Relaxed point defects in RhZr7InAl (P4mm)

Each is one defect in a periodic cell, named by the atoms that it adds and removes. Nearby atoms may have rearranged, and its site needn't be the most stable one. Unless it was free, the lattice is the bulk crystal's, which may come from another functional.

One In vacancy (Al8In7Rh8Zr56), relaxed in r2SCAN:
79
Lattice="6.622 6.622 0 0 13.244 0 13.244 13.244 19.4205" pbc="T T T"
Zr 1.655 1.655 1.571
Zr 1.655 4.953 1.592
Zr 4.966 4.966 1.62
Zr 1.655 8.277 1.564
Zr 4.98 8.277 1.592
Zr 1.655 11.602 1.592
Zr 4.966 11.588 1.62
Zr 4.953 14.899 1.592
Zr 3.261 3.261 3.69
Zr 3.302 6.631 3.667
Zr 6.672 6.672 3.69
Zr 3.302 9.924 3.667
Zr 6.672 9.883 3.69
Zr 3.261 13.294 3.69
Zr 6.631 13.253 3.667
Zr 6.631 16.546 3.667
In 4.966 4.966 5.717
In 4.996 8.277 5.717
In 4.966 11.588 5.717
In 8.277 11.559 5.717
In 4.937 14.899 5.717
In 8.277 14.899 5.727
In 8.277 18.24 5.717
Zr 6.68 6.68 7.727
Zr 6.68 9.875 7.727
Zr 9.875 9.875 7.727
Zr 9.875 19.924 7.727
Zr 6.63 13.252 7.766
Zr 9.925 13.252 7.766
Zr 6.63 16.547 7.766
Zr 9.925 16.547 7.766
Zr 8.277 8.277 9.926
Zr 8.277 11.579 9.894
Zr 11.588 11.588 9.871
Zr 8.277 14.899 9.925
Zr 11.598 14.899 9.894
Zr 8.277 18.22 9.894
Zr 11.588 18.21 9.871
Zr 11.579 21.521 9.894
Zr 9.949 9.949 12.038
Zr 9.948 13.229 12.03
Zr 13.228 13.228 12.038
Zr 9.948 16.57 12.03
Zr 13.228 16.571 12.038
Zr 9.949 19.85 12.038
Zr 13.229 19.851 12.03
Zr 13.229 23.192 12.03
Al 14.899 14.899 13.822
Al 14.899 21.521 13.826
Al 11.588 11.588 13.894
Al 11.588 14.899 13.857
Al 11.588 18.21 13.894
Al 14.899 18.211 13.857
Al 11.589 21.521 13.857
Al 14.899 24.832 13.857
Zr 13.258 13.258 15.696
Zr 13.258 16.541 15.696
Zr 16.541 16.541 15.696
Zr 13.255 19.877 15.692
Zr 16.544 19.877 15.692
Zr 13.255 23.166 15.692
Zr 16.544 23.166 15.692
Zr 16.541 26.502 15.696
Zr 18.21 18.21 17.733
Zr 18.21 24.832 17.733
Zr 14.899 14.899 17.783
Zr 14.899 18.21 17.756
Zr 14.899 21.521 17.762
Zr 18.211 21.521 17.756
Zr 14.899 24.833 17.756
Zr 18.21 28.143 17.756
Rh 16.587 16.587 19.389
Rh 19.834 19.834 19.389
Rh 13.236 19.858 19.394
Rh 16.563 19.858 19.394
Rh 13.236 23.185 19.394
Rh 16.563 23.185 19.394
Rh 19.834 23.209 19.389
Rh 16.587 26.456 19.389
